Relaxed point defects in CaBiMgTaO6 (Pc)

Each is one defect in a periodic cell, named by the atoms that it adds and removes. Nearby atoms may have rearranged, and its site needn't be the most stable one. Unless it was free, the lattice is the bulk crystal's, which may come from another functional.

Ca in place of one O atom (Bi8Ca9Mg8O47Ta8, charge +2), loosely relaxed in r2SCAN:
80
Lattice="-10.9417 0 -0.0144 -5.4542 5.685 7.849 5.4542 5.685 -7.849" pbc="T T T"
O -3.821 5.446 -6.23
O 1.477 5.57 -6.06
Mg -5.396 4.317 -5.833
O -6.825 5.809 -5.711
O -1.199 5.933 -5.568
Bi -0.182 7.301 -4.138
Ca -2.716 4.496 -4.003
O -3.244 6.867 -3.955
O 0.478 3.949 -3.904
O -5.034 4.1 -3.862
Ca -8.206 4.59 -3.902
O 2.278 6.976 -3.857
Bi -5.387 7.429 -3.376
O -1.064 5.807 -2.558
O -1.632 3.044 -2.349
O -7.208 3.199 -2.317
O -7.283 9.004 -2.324
O -1.724 8.758 -2.241
O -6.582 5.869 -2.138
Mg -2.572 6.831 -2.059
Mg -8.327 1.489 -2.039
Ta -0.067 4.211 -2.026
Ta -0.126 9.88 -2.021
Ta -5.547 4.122 -1.945
Mg -8.297 7.091 -1.91
O -4.506 2.51 -1.591
O -3.91 5.34 -1.562
O -9.438 5.373 -1.598
O -9.883 2.662 -1.507
O -9.906 8.345 -1.48
Ca -3.945 8.722 -0.664
Bi -8.402 9.716 -0.227
O -5.967 10.065 -0.2
Ca -10.841 1.18 -0.08
Bi -8.375 3.944 -0.088
O -0.682 4.508 -0.11
O -2.386 7.194 -0.062
O -7.75 1.523 0.028
Bi -2.875 4.05 0.016
O -5.975 4.217 0.009
Ca -10.947 6.804 -0.002
O -7.784 7.303 0.04
O -0.231 10.198 0
O -2.328 1.353 0.079
Ca -5.649 6.448 0.126
Ca -5.444 1.146 0.152
Bi -2.349 10.566 0.475
O -4.479 8.149 1.429
O -9.776 2.634 1.463
O -3.839 5.403 1.55
O -9.351 5.453 1.477
O -9.916 8.171 1.71
O -4.397 2.499 1.752
Ta -8.322 1.41 1.914
Mg -11.008 4.277 1.9
Ta -8.262 7.064 1.904
Ta -2.805 7.172 1.879
Mg -5.541 9.899 1.935
Mg -5.555 4.189 2.007
Ta -2.72 1.608 2.195
O -1.796 3.243 2.221
O -12.132 6.067 2.22
O -6.681 5.9 2.268
O -1.745 8.787 2.295
O -7.142 8.631 2.43
O -7.13 2.945 2.48
Bi -10.966 7.472 3.669
Ca -2.871 4.685 3.834
O -3.382 6.995 3.773
O -10.574 4.17 3.883
Ca -8.23 4.509 3.942
O -8.788 6.84 3.853
Bi -5.675 7.356 3.872
O -5.075 4.108 3.976
O -12.187 6.099 5.322
O -6.641 5.844 5.571
Ta -11.228 4.582 5.655
Mg -8.304 7.059 5.858
O -14.832 5.401 6.112
O -9.429 5.185 6.16

Ca in place of one O atom (Bi8Ca9Mg8O47Ta8, charge +4), loosely relaxed in r2SCAN:
80
Lattice="-10.9417 0 -0.0144 -5.4542 5.685 7.849 5.4542 5.685 -7.849" pbc="T T T"
O -3.796 5.394 -6.379
O 1.604 5.263 -6.337
Ta 2.638 6.83 -5.99
Ta -2.78 7.016 -5.956
O -6.511 6.035 -5.731
O -1.26 5.836 -5.461
Bi -5.475 7.415 -4.207
Ca 2.584 4.197 -4.116
O 2.324 6.585 -4.023
O -3.352 6.84 -3.991
Ca -2.729 4.456 -3.903
Bi -0.392 7.082 -3.855
O -5.1 4.143 -3.802
O 0.348 4.193 -3.769
Mg 2.151 8.447 -3.632
O -1.6 8.721 -2.406
O -7.299 8.98 -2.403
O -1.634 2.982 -2.296
O -1.312 5.815 -2.324
O -7.268 4.397 -2.131
Mg -2.911 7.064 -1.959
Mg -8.315 1.377 -1.864
Ta -0.133 4.16 -1.877
Ca -7.996 6.661 -1.869
Ta -5.522 9.876 -1.92
Ta -5.357 4.162 -1.843
O 1.099 8.244 -1.731
O -4.587 2.456 -1.642
O -4.122 5.517 -1.562
O -4.54 8.282 -1.494
O -9.837 2.69 -1.44
O -9.678 5.395 -1.249
Bi -8.385 9.583 -0.182
Bi -2.675 9.611 -0.108
O -0.425 10 -0.134
Ca -5.457 1.024 -0.006
Ca 0.004 1.045 -0.017
O -2.302 1.495 0.019
O -7.722 1.649 0.044
Bi -8.274 4.039 -0.031
Ca -0.046 6.861 0.003
O -2.393 7.269 0.023
O -6.17 10.107 -0.043
O -5.917 4.37 0.082
O -0.73 4.38 0.091
O -7.488 7.181 0.2
Ca -5.241 6.702 0.255
Bi -2.814 3.892 0.402
O -9.754 8.173 1.633
O -4.364 2.358 1.683
O -9.243 5.36 1.658
O -9.964 2.416 1.758
O -3.708 5.484 1.776
O -4.396 8.185 1.806
Mg -10.898 9.935 1.936
Mg -10.963 4.31 1.977
Ta -8.217 7.012 1.966
Ta -2.691 7.221 1.967
Mg -5.589 9.851 1.958
Mg -5.494 4.136 2.086
O -1.67 8.871 2.058
O -12.008 6.074 2.319
O -7.117 2.866 2.512
O -1.95 3.081 2.479
O -6.606 5.871 2.498
O -7.085 8.558 2.607
Ca -8.226 4.478 3.904
Ca -13.385 5.087 3.946
O -8.81 6.802 3.937
Bi -10.904 7.339 3.944
Bi -5.622 7.374 3.871
O -10.56 3.995 3.966
O -4.698 4.082 3.962
O -2.952 7.339 3.973
O -6.601 5.787 5.439
O -11.961 6.016 5.53
Ta -5.486 4.233 5.762
Mg -8.243 7.013 5.903
O -14.826 5.402 6.229
O -9.416 5.313 6.26

Ca in place of one O atom (Bi8Ca9Mg8O47Ta8, charge -2), loosely relaxed in r2SCAN:
80
Lattice="-10.9417 0 -0.0144 -5.4542 5.685 7.849 5.4542 5.685 -7.849" pbc="T T T"
O 1.584 5.39 -6.385
O -4.012 5.51 -6.315
Ta -2.952 6.959 -5.813
O -1.215 5.936 -5.653
O -6.84 5.8 -5.421
Ca 2.594 4.395 -4.205
O 1.787 6.726 -4.115
O -4.746 3.881 -4.05
Bi -0.383 7.327 -4.045
O 0.362 4.127 -3.852
O -2.898 6.951 -3.946
Ca -2.556 4.538 -3.772
Bi -5.833 6.735 -3.548
Mg -8.56 7.611 -2.575
O -7.246 3.562 -2.279
O -1.083 5.94 -2.323
O -1.729 8.889 -2.285
O -1.561 3.114 -2.218
Ta -5.35 3.9 -2.152
O -7.385 9.121 -2.25
Mg -8.224 1.445 -1.974
Mg -2.711 1.415 -1.86
Ta 0.013 4.285 -1.907
Mg -2.822 7.086 -1.944
O -3.714 5.204 -1.716
O -9.506 5.591 -1.597
O -4.578 8.215 -1.62
O -9.816 2.702 -1.474
O 0.967 8.397 -1.521
O -4.216 2.617 -1.228
Ca -7.437 5.716 -1.166
O -5.87 4.532 -0.176
Bi -8.23 9.633 -0.167
Ca 0.027 1.102 -0.083
Bi -2.901 9.752 -0.066
O -5.932 10.029 -0.064
O -0.678 10.204 -0.061
Ca -5.463 0.994 0.021
Bi -2.883 4.07 0.025
O -0.52 4.467 0.001
Ca -0.012 6.823 -0.038
O -2.395 7.165 0.049
O -2.205 1.482 0.115
O -7.756 1.554 0.064
O -7.51 7.439 0.148
Ca -5.193 6.879 0.195
Bi -8.424 3.636 0.284
O -9.692 8.391 1.224
O -9.868 2.567 1.5
O -4.466 2.467 1.584
O -9.315 5.519 1.557
O -3.927 5.491 1.652
O -4.362 8.257 1.773
Mg -5.548 4.261 1.899
Mg -10.973 9.909 1.885
Mg -5.543 9.925 1.93
Ta -2.791 1.458 1.957
Mg -11.087 4.186 2.037
Ta -2.696 7.102 1.997
Ta -8.362 7.164 1.991
O -7.316 3.138 2.214
O -12.261 5.824 2.305
O -6.679 5.99 2.326
O -12.5 8.644 2.303
O -1.883 3.082 2.396
O -7.148 8.728 2.507
Bi -5.667 7.425 3.815
O -10.461 4.298 3.949
Ca -8.171 4.606 3.922
Ca -2.777 4.737 3.886
O -3.24 7.035 3.927
Bi -10.799 7.333 3.85
O -5.051 4.098 3.954
O -8.552 6.971 3.997
O -6.571 5.955 5.495
O -12.039 5.918 5.62
Ta -11.008 4.235 5.77
Ta -5.557 4.308 5.838
O -9.348 5.361 6.247
O -14.925 5.458 6.227

Ca in place of one O atom (Bi8Ca9Mg8O47Ta8, charge -4), loosely relaxed in r2SCAN:
80
Lattice="-10.9417 0 -0.0144 -5.4542 5.685 7.849 5.4542 5.685 -7.849" pbc="T T T"
O 1.556 5.515 -6.371
O -3.995 5.552 -6.239
Mg -0.023 4.356 -5.831
Ta -2.905 7.118 -5.777
O -1.202 5.975 -5.695
O -6.869 5.768 -5.362
O -4.616 3.744 -4.1
Ca 2.571 4.48 -4.003
O 1.919 6.882 -4.025
Ca -2.427 4.563 -3.875
O -2.841 6.908 -3.894
Bi -0.29 7.371 -3.946
O 0.287 4.156 -3.849
Bi -5.803 6.66 -3.45
O -7.347 9.177 -2.357
O -1.529 3.039 -2.342
O -7.133 3.442 -2.259
Ta -5.261 3.822 -2.267
O -0.95 5.975 -2.217
Mg -8.422 7.469 -2.243
O -1.801 8.895 -2.18
Mg -2.669 1.377 -1.868
O 0.924 2.356 -1.925
O -3.58 5.091 -1.889
Mg -2.836 7.037 -1.906
Ta -0.118 9.951 -1.948
Ta 0.019 4.241 -1.773
O 0.812 8.261 -1.768
O -9.268 5.429 -1.71
O -4.592 8.172 -1.625
O -4.206 2.467 -1.363
Ca -7.128 5.59 -0.799
O -5.462 4.384 -0.244
O -7.761 7.569 -0.213
Ca -0.09 6.874 -0.093
Bi -2.945 9.797 -0.061
Ca -10.835 1.067 -0.038
Bi -3.152 4.111 0.035
O -0.774 4.514 -0.018
O -5.743 9.874 -0.014
O -0.677 10.2 -0.025
Ca -5.531 1.062 0.069
O -7.953 1.549 0.061
O -2.138 1.485 0.14
Bi -8.852 3.735 0.076
O -2.415 7.178 0.1
Bi -8.169 9.783 0.075
Ca -5.472 7.498 0.419
O -9.738 8.488 1.079
O -9.531 5.591 1.333
O -4.431 2.531 1.615
O -9.926 2.602 1.704
O -4.005 5.595 1.715
O -6.85 5.982 1.707
Mg -5.676 4.299 1.831
Ta -8.435 7.156 1.899
O -4.175 8.469 1.893
Mg -10.962 9.933 1.926
Ta -2.755 1.472 1.976
Mg -11.164 4.203 2.044
Ta -2.733 7.116 2.044
O -7.209 8.797 2.141
O -7.241 3.071 2.348
O -1.857 3.099 2.407
O -12.268 5.829 2.369
O -12.395 8.571 2.446
Bi -10.774 7.205 3.618
Ca -2.967 4.583 3.8
O -8.315 6.867 3.844
O -5.276 4.231 3.934
O -10.448 4.442 3.955
Ca -8.145 4.531 3.979
O -3.216 6.894 3.966
Bi -5.593 7.466 4.118
O -6.526 5.969 5.582
Ta -11.055 4.238 5.762
O -11.962 5.935 5.917
Mg -13.642 7.035 5.889
O -9.267 5.332 6.209
O -14.907 5.321 6.261

Ca in place of one O atom (Bi8Ca9Mg8O47Ta8, charge +3, atomic moments summing to 0.7 μB), loosely relaxed in r2SCAN:
80
Lattice="-10.9417 0 -0.0144 -5.4542 5.685 7.849 5.4542 5.685 -7.849" pbc="T T T"
O -3.833 5.429 -6.4
O 1.623 5.296 -6.311
Ta 2.657 6.912 -5.97
O -6.527 6.018 -5.662
O -1.27 5.832 -5.478
Ca 2.575 4.217 -4.158
O 2.31 6.597 -3.992
O -3.383 6.819 -3.997
Bi -0.37 7.088 -3.952
Ca -2.707 4.463 -3.909
Bi -5.547 7.167 -3.948
O -5.06 4.18 -3.824
O 0.349 4.171 -3.779
Mg 2.141 8.44 -3.531
O -1.283 5.82 -2.367
O -1.602 8.741 -2.397
O -7.282 8.973 -2.374
O -1.645 2.98 -2.302
O -7.306 4.185 -2.158
Mg -2.86 7.059 -1.954
Ta -5.497 9.899 -1.969
Mg -8.3 1.402 -1.875
Ta -5.381 4.194 -1.864
Ta -0.145 4.171 -1.888
Ca -7.986 6.566 -1.835
O 1.116 8.264 -1.676
O -4.607 2.489 -1.645
O -9.865 2.676 -1.453
O -3.989 5.437 -1.51
O -4.498 8.294 -1.519
O -9.692 5.367 -1.23
Bi -8.345 9.586 -0.202
Bi -2.722 9.645 -0.087
O -0.46 10.041 -0.124
O -6.137 10.1 -0.054
Ca -5.449 1.012 -0.001
Ca -10.932 1.057 -0.022
O -2.296 1.478 0.032
O -7.668 1.631 0.031
Bi -8.332 3.962 0.008
Ca -10.965 6.829 0.033
O -2.357 7.259 0.024
O -5.915 4.446 0.053
O -0.773 4.394 0.079
Ca -5.233 6.74 0.213
O -7.492 7.22 0.202
Bi -2.867 3.95 0.337
O -9.805 2.552 1.526
O -9.278 5.391 1.646
O -9.753 8.183 1.645
O -4.421 2.341 1.678
O -3.732 5.495 1.751
O -4.368 8.217 1.762
Ta -8.308 1.364 1.872
Mg -10.892 9.937 1.926
Mg -5.585 9.863 1.947
Mg -10.988 4.213 2.004
Ta -8.218 7.011 1.967
Ta -2.683 7.221 1.954
Mg -5.501 4.15 2.078
O -1.638 8.847 2.091
O -12.017 6.058 2.322
O -7.114 2.863 2.534
O -2.016 3.09 2.487
O -6.624 5.863 2.504
O -7.076 8.556 2.602
Ca -8.235 4.473 3.902
Ca -13.395 5.074 3.929
O -8.815 6.809 3.944
Bi -10.91 7.34 3.93
Bi -5.62 7.37 3.885
O -10.555 4.091 3.989
O -4.702 4.068 3.974
O -2.992 7.309 3.954
O -6.586 5.806 5.435
O -11.957 6.022 5.519
Ta -5.497 4.227 5.783
Mg -8.241 7.021 5.906
O -14.817 5.404 6.222
O -9.391 5.336 6.291

Ca in place of one Ta atom (Bi8Ca9Mg8O48Ta7, charge -3), loosely relaxed in r2SCAN:
80
Lattice="-10.9417 0 -0.0144 -5.4542 5.685 7.849 5.4542 5.685 -7.849" pbc="T T T"
O -3.978 5.267 -6.417
O 1.656 5.393 -6.312
Ca -2.764 7.034 -5.916
O -6.714 5.956 -5.502
O -0.971 5.858 -5.381
Bi -5.404 7.435 -4.175
Ca -8.188 4.591 -3.972
O 2.038 6.844 -3.97
Bi -0.173 7.245 -3.993
O -4.958 4.127 -3.91
Ca -2.666 4.625 -3.944
O 0.481 4.043 -3.848
O -3.368 6.877 -3.791
O -7.086 3.128 -2.502
O -6.642 5.862 -2.356
O -1.099 5.941 -2.389
O -7.195 8.869 -2.302
O -1.74 8.915 -2.291
O -1.742 3.244 -2.244
Ta -5.561 4.291 -2.067
Mg -2.802 1.438 -1.966
Mg -8.265 1.464 -2.003
Mg -8.266 7.091 -1.978
Ta -5.593 9.888 -1.956
Ta 0.026 4.243 -1.946
Mg -2.808 7.111 -1.92
O -4.488 2.616 -1.58
O 0.925 2.561 -1.587
O -9.469 5.438 -1.607
O -3.94 5.394 -1.525
O -4.5 8.336 -1.463
O 0.975 8.349 -1.521
O -7.632 1.743 -0.165
Bi -2.848 3.979 -0.139
O -5.995 4.427 -0.061
Bi -2.87 9.743 -0.078
O -0.663 10.17 -0.066
Ca -10.888 1.069 0.023
Ca -5.454 1.113 -0.02
O -0.639 4.512 -0.035
Ca -5.478 6.75 0.014
Ca -10.875 6.764 -0.041
O -7.767 7.177 0.038
Bi -8.408 9.729 -0.004
O -6.093 10.199 -0.042
O -2.285 1.546 0.052
O -2.234 7.231 0.051
Bi -8.101 3.855 0.251
O -3.817 5.438 1.529
O -4.456 2.464 1.63
O -9.908 8.164 1.582
O -4.415 8.172 1.605
O -10.161 2.508 1.689
O -9.355 5.472 1.669
Ta -2.796 1.444 1.941
Mg -11.045 4.289 1.947
Ta -8.266 7.113 1.913
Ta -2.786 7.106 1.911
Mg -11.033 9.906 1.94
Mg -5.465 4.283 1.983
Mg -5.489 9.897 1.961
O -7.236 3.377 2.218
O -6.594 6.054 2.311
O -1.847 3.085 2.39
O -12.153 5.969 2.406
O -7.222 8.749 2.362
O -1.729 8.712 2.393
Ca -13.647 4.606 3.931
Ca -8.21 4.603 3.891
O -8.754 6.92 3.897
O -3.368 6.888 3.876
Bi -11.028 7.363 3.916
Bi -5.58 7.354 3.92
O -10.486 4.09 3.991
O -4.996 4.233 3.978
O -12.04 5.912 5.414
O -6.576 5.956 5.484
Ta -5.537 4.246 5.831
O -14.861 5.396 6.294
O -9.395 5.396 6.279

Ca in place of one Ta atom (Bi8Ca9Mg8O48Ta7, charge -2, atomic moments summing to 0.9 μB), loosely relaxed in r2SCAN:
80
Lattice="-10.9417 0 -0.0144 -5.4542 5.685 7.849 5.4542 5.685 -7.849" pbc="T T T"
O -3.961 5.254 -6.424
O 1.669 5.393 -6.303
Ca -2.763 7.019 -5.899
O -6.693 5.97 -5.501
O -0.963 5.869 -5.38
Bi -5.425 7.435 -4.166
Ca 2.749 4.578 -3.973
O 2.034 6.829 -3.961
Bi -0.157 7.255 -3.988
O -4.951 4.117 -3.911
Ca -2.662 4.621 -3.946
O 0.476 4.043 -3.839
O -3.388 6.862 -3.783
O -7.083 3.132 -2.514
O -6.602 5.902 -2.404
O -1.046 5.95 -2.367
O -7.183 8.861 -2.301
O -1.738 8.91 -2.286
O -1.745 3.251 -2.233
Ta -5.567 4.292 -2.084
Mg -2.807 1.438 -1.971
Mg -8.275 1.474 -2.019
Mg -8.252 7.08 -1.977
Ta -5.589 9.899 -1.956
Ta 0.022 4.218 -1.939
Mg -2.807 7.11 -1.916
O 0.907 2.533 -1.599
O -4.481 2.653 -1.544
O -9.383 5.348 -1.544
O -3.955 5.393 -1.505
O 0.979 8.333 -1.54
O -4.494 8.352 -1.46
O -7.673 1.817 -0.17
Bi -2.848 3.971 -0.142
O -6.109 4.463 -0.075
Ca -10.88 6.766 -0.054
Bi -2.86 9.74 -0.088
O -0.651 10.158 -0.066
Ca -10.892 1.058 0.027
Ca -5.459 1.131 -0.026
O -0.625 4.504 -0.037
Ca -5.481 6.764 0.004
O -7.774 7.175 0.044
O -2.235 7.235 0.045
Bi -8.406 9.715 -0.028
O -6.107 10.221 -0.042
O -2.286 1.546 0.052
Bi -8.17 3.888 0.322
O -3.839 5.446 1.513
O -4.451 2.478 1.624
O -9.322 5.421 1.626
O -9.915 8.13 1.598
O -4.414 8.177 1.609
O -10.128 2.537 1.664
Ta -2.801 1.441 1.935
Mg -11.067 4.282 1.949
Ta -8.236 7.15 1.927
Ta -2.795 7.1 1.897
Mg -11.023 9.898 1.937
Mg -5.475 4.293 1.985
Mg -5.481 9.908 1.961
O -7.249 3.381 2.22
O -6.597 6.056 2.315
O -1.834 3.069 2.407
O -12.153 5.962 2.394
O -1.72 8.699 2.394
O -7.216 8.758 2.355
Ca -13.649 4.595 3.937
Ca -8.212 4.604 3.918
O -8.767 6.908 3.878
O -3.36 6.879 3.871
Bi -5.553 7.334 3.931
Bi -11.061 7.361 3.89
O -10.496 4.1 3.986
O -5.001 4.237 3.975
O -12.046 5.926 5.43
O -6.577 5.951 5.486
Ta -5.536 4.242 5.83
O -14.855 5.393 6.29
O -9.396 5.406 6.276

Ca in place of one Bi atom (Bi7Ca9Mg8O48Ta8, charge -1), loosely relaxed in r2SCAN:
80
Lattice="-10.9417 0 -0.0144 -5.4542 5.685 7.849 5.4542 5.685 -7.849" pbc="T T T"
O -3.848 5.427 -6.309
O 1.61 5.42 -6.317
Mg -5.56 4.276 -5.894
O -6.708 5.963 -5.496
O -1.195 5.985 -5.506
Ca 2.74 4.588 -3.951
O -3.326 6.932 -3.991
O 2.098 6.872 -3.963
Bi -0.102 7.329 -4.036
Ca -5.612 7.383 -3.986
O -5.019 4.117 -3.894
O 0.432 4.146 -3.884
Ca -2.73 4.61 -3.945
O -6.581 5.938 -2.377
O -1.097 5.959 -2.385
O -7.175 3.197 -2.315
O -1.717 3.21 -2.297
O -7.17 8.863 -2.317
O -1.718 8.907 -2.288
Mg -8.265 1.427 -1.973
Mg -2.811 1.438 -1.972
Ta -5.562 4.302 -2.031
Ta -0.069 4.263 -1.999
Mg -8.264 7.108 -1.979
Mg -2.808 7.132 -1.988
O 0.984 2.646 -1.561
O -9.41 5.395 -1.554
O -3.92 5.405 -1.567
O -4.487 2.656 -1.548
O -4.474 8.341 -1.519
O 0.987 8.333 -1.543
Bi -2.872 4.014 -0.085
Bi -8.31 9.749 -0.052
Bi -2.861 9.746 -0.064
O -6.098 10.176 -0.055
Ca -5.465 1.119 -0.008
Ca 0.021 1.114 -0.034
O -7.762 1.57 0.039
O -2.286 1.554 0.04
Bi -8.298 3.988 -0.05
O -6.073 4.487 -0.047
O -0.635 4.491 -0.048
Ca -5.456 6.798 -0.025
Ca 0.018 6.786 -0.026
O -7.757 7.235 0.04
O -2.279 7.238 0.044
O -0.616 10.184 -0.046
O -3.827 5.423 1.543
O -9.902 2.517 1.57
O -9.296 5.417 1.551
O -9.917 8.167 1.622
O -4.44 8.167 1.638
O -4.438 2.478 1.655
Ta -2.739 1.424 1.937
Mg -11.007 4.244 1.95
Ta -8.276 7.123 1.911
Ta -2.787 7.12 1.913
Ta -8.313 1.461 1.963
Mg -5.523 4.257 1.952
Mg -5.535 9.946 1.951
O -7.221 3.075 2.339
O -1.737 3.041 2.385
O -12.125 5.976 2.372
O -6.649 5.989 2.369
O -7.231 8.739 2.371
O -1.743 8.723 2.391
Ca -8.195 4.574 3.89
Ca -2.71 4.569 3.898
O -8.82 6.874 3.876
O -3.349 6.87 3.881
Bi -5.565 7.338 3.872
Bi -11.038 7.36 3.879
O -10.484 4.083 3.963
O -5.017 4.15 3.97
O -12.023 5.941 5.449
O -6.542 5.966 5.478
Ta -11 4.225 5.817
Ta -5.523 4.241 5.849
O -14.846 5.398 6.288
O -9.38 5.395 6.281

Mg in place of one O atom (Bi8Ca8Mg9O47Ta8, charge +2), loosely relaxed in r2SCAN:
80
Lattice="-10.9417 0 -0.0144 -5.4542 5.685 7.849 5.4542 5.685 -7.849" pbc="T T T"
O -3.935 5.431 -6.364
O 1.627 5.431 -6.286
Ta -2.863 6.969 -5.782
O -1.255 5.899 -5.529
O -6.709 5.97 -5.445
Bi -0.082 7.457 -4.178
Ca 2.708 4.509 -4.095
O -3.4 6.772 -3.95
O 2.188 6.994 -3.977
O -4.966 4.13 -3.905
O 0.457 4.134 -3.898
Ca -2.642 4.442 -3.898
Bi -5.76 7.073 -3.579
O -7.224 8.936 -2.372
O -1.542 3.132 -2.31
O -1.114 5.915 -2.334
O -1.735 8.885 -2.284
O -7.19 3.597 -2.23
Mg -8.574 7.474 -2.101
Mg -8.286 1.429 -1.966
Mg -2.722 1.414 -1.959
Ta -5.281 4.044 -2.027
Ta -0.02 4.364 -2.039
Mg -2.759 7.085 -1.994
Ta -5.549 9.92 -1.971
O -9.349 5.535 -1.663
O -4.552 8.261 -1.713
O -4.441 2.453 -1.583
O -3.853 5.331 -1.64
O -9.849 2.717 -1.442
O 0.919 8.452 -1.366
Mg -7.447 5.447 -1.176
O -5.966 4.609 -0.167
O -7.633 7.117 -0.101
Bi -8.406 9.754 -0.066
O -6.018 10.115 -0.072
Ca -5.479 1.047 -0.005
Ca -0.003 1.124 -0.032
O -2.292 1.573 0.043
O -0.488 4.497 -0.011
O -2.412 7.183 0.035
Bi -2.836 9.73 -0.037
O -0.69 10.244 -0.034
O -7.788 1.543 0.077
Bi -2.655 4.097 0.123
Ca -5.182 6.798 0.054
Ca -0.047 6.827 0.056
Bi -8.601 3.602 0.206
O -9.739 8.262 1.47
O -9.875 2.546 1.584
O -3.799 5.414 1.63
O -9.35 5.492 1.624
O -4.539 2.411 1.696
O -4.419 8.19 1.713
Ta -8.214 7.075 1.827
Ta -2.745 1.418 1.915
Mg -5.539 4.284 1.863
Mg -5.518 9.92 1.928
Mg -11.031 4.221 2.035
Ta -2.752 7.169 1.989
Mg -10.988 9.9 1.971
O -1.868 3.176 2.187
O -12.123 5.972 2.277
O -6.605 5.958 2.317
O -1.7 8.755 2.261
O -7.237 2.976 2.396
O -7.121 8.677 2.357
Ca -2.777 4.611 3.843
O -8.648 6.933 3.838
Bi -5.615 7.406 3.791
Ca -8.184 4.599 3.894
Bi -10.891 6.908 3.906
O -3.256 6.955 3.913
O -5.045 4.051 3.973
O -10.539 4.609 3.975
O -6.561 5.957 5.448
O -12.048 6.008 5.623
Ta -5.609 4.302 5.851
O -14.901 5.418 6.289
O -9.347 5.356 6.285

Mg in place of one O atom (Bi8Ca8Mg9O47Ta8, charge +4), loosely relaxed in r2SCAN:
80
Lattice="-10.9417 0 -0.0144 -5.4542 5.685 7.849 5.4542 5.685 -7.849" pbc="T T T"
O -3.783 5.38 -6.346
O 1.65 5.353 -6.267
Ta 2.64 6.946 -5.866
O -1.185 5.936 -5.554
O -6.556 6.016 -5.616
Bi -5.426 7.447 -4.319
Ca 2.547 4.36 -4.113
Ca -2.682 4.465 -4.122
O -3.359 6.814 -4.036
Bi -0.186 7.251 -3.991
O -5.012 4.084 -3.866
O 0.289 4.205 -3.905
O 2.307 6.77 -3.92
O -1.691 3.103 -2.362
O -7.271 3.576 -2.275
O -1.32 5.887 -2.332
O -7.167 8.844 -2.297
O -1.788 8.87 -2.204
Ta -0.192 4.268 -2.027
Mg -2.969 7.098 -2.01
Mg -8.655 7.169 -2.001
Ta -0.106 9.92 -1.95
Ta -5.474 4.07 -1.926
O -4.903 5.916 -1.772
O -4.463 2.514 -1.688
O -9.545 5.458 -1.564
O 1.026 2.727 -1.532
Mg -6.104 7.461 -1.521
O -4.506 8.481 -1.495
O 0.899 8.325 -1.406
Bi -8.362 4.083 -0.234
O -7.459 6.957 -0.177
Bi -2.862 9.569 -0.171
Ca -0.045 1.119 -0.071
Bi -8.308 9.753 -0.093
O -6.098 10.282 -0.124
Ca -5.421 1.18 0.012
O -7.763 1.625 -0.001
O -5.904 4.196 0.016
O -0.608 4.418 -0.011
Ca -0.167 6.792 0.001
O -0.636 10.158 -0.033
O -2.359 1.618 0.057
O -2.536 7.109 0.067
Bi -2.683 3.882 0.296
Ca -5.173 6.374 0.535
O -9.267 5.41 1.478
O -9.829 8.101 1.597
O -9.94 2.436 1.685
O -4.429 2.364 1.779
O -3.726 5.292 1.84
Ta -8.169 7.023 1.781
O -4.379 8.163 1.777
Ta -8.185 1.382 1.85
Mg -10.937 4.326 1.924
Mg -5.535 9.89 1.856
Mg -10.97 9.956 1.906
Ta -2.712 7.111 2.047
Mg -5.517 4.06 2.076
O -1.788 3.112 2.216
O -7.149 8.653 2.172
O -6.581 5.879 2.344
O -12.033 6.005 2.284
O -12.564 8.686 2.329
O -7.143 2.901 2.52
O -8.64 6.88 3.745
Bi -10.814 7.401 3.68
O -10.482 4.116 3.906
Ca -2.764 4.54 3.929
Ca -8.14 4.561 3.893
O -3.311 6.961 3.945
Bi -5.598 7.355 3.87
O -5.042 3.952 4.046
O -12.063 6.023 5.409
O -6.526 5.937 5.48
Ta -10.985 4.491 5.769
Mg -13.769 7.095 5.876
Mg -8.205 7.1 5.857
O -9.352 5.431 6.206
O -14.846 5.374 6.291

Mg in place of one O atom (Bi8Ca8Mg9O47Ta8, charge -2), loosely relaxed in r2SCAN:
80
Lattice="-10.9417 0 -0.0144 -5.4542 5.685 7.849 5.4542 5.685 -7.849" pbc="T T T"
Mg 3.695 5.07 -6.58
O 1.708 5.515 -6.178
O -3.573 5.297 -6.096
Mg -0.048 4.32 -5.894
Ta -2.883 7.081 -5.883
O -1.028 6.091 -5.632
Bi -5.863 6.756 -4.388
O -2.78 7.072 -3.974
O 0.32 4.195 -3.87
Ca -2.582 4.592 -3.876
O 1.948 6.912 -3.882
Bi -0.313 7.337 -3.932
O -4.737 3.81 -3.789
Ca -8.313 4.466 -3.753
O -6.702 5.691 -2.533
O -7.048 3.043 -2.31
O -1.112 5.954 -2.267
O -1.638 3.141 -2.233
O -7.371 8.938 -2.187
O -1.869 9.028 -2.178
O -4.82 7.953 -2.078
Mg -8.231 1.445 -2.004
Ta -5.452 4.122 -2.046
Mg -8.255 7.076 -1.99
Mg -2.909 7.084 -2.016
Ta -5.551 9.719 -2.022
Mg -2.774 1.463 -1.881
Ta -0.027 4.291 -1.93
Ta -0.132 9.963 -1.875
O 1.072 2.68 -1.697
O -9.419 5.419 -1.564
O -3.938 5.385 -1.61
O 0.876 8.322 -1.537
O -4.389 2.636 -1.316
Bi -3.32 9.65 -0.432
Ca 0.143 1.241 -0.222
Bi -8.315 9.71 -0.196
O -6.022 4.506 -0.066
Ca -5.369 6.753 -0.055
O -6.133 10.154 -0.088
Ca -5.527 1.104 0.044
O -7.836 1.528 0.027
O -0.572 4.474 -0.002
Ca -0.049 6.798 0.002
O -7.654 7.224 0.002
O -2.413 7.3 -0.016
Bi -8.164 3.981 0.091
Bi -2.847 4.139 0.098
O -0.228 10.261 0.132
O -2.072 1.377 0.368
O -3.84 5.554 1.538
O -9.933 2.471 1.551
O -9.202 5.382 1.591
O -9.83 8.034 1.557
O -4.425 8.293 1.598
O -4.534 2.599 1.705
Ta -8.174 7.125 1.89
Ta -2.761 7.313 1.931
Mg -11.034 4.218 1.966
Mg -5.518 4.332 1.977
Ta -2.895 1.672 2.144
O -7.287 3.196 2.115
Mg -10.574 9.705 2.136
O -2.026 3.453 2.195
O -12.105 6.133 2.239
O -6.544 6.01 2.313
O -1.715 8.948 2.301
O -7.154 8.738 2.391
Ca -8.157 4.561 3.792
O -3.332 7.035 3.826
O -10.518 4.495 3.917
O -8.543 6.867 3.869
Bi -5.652 7.396 3.926
O -5.171 4.214 4.048
Ca -2.837 4.698 4.004
Bi -10.866 6.82 4.033
O -12.207 5.832 5.452
O -6.529 6.038 5.662
O -9.578 5.623 6.113
O -14.852 5.427 6.168
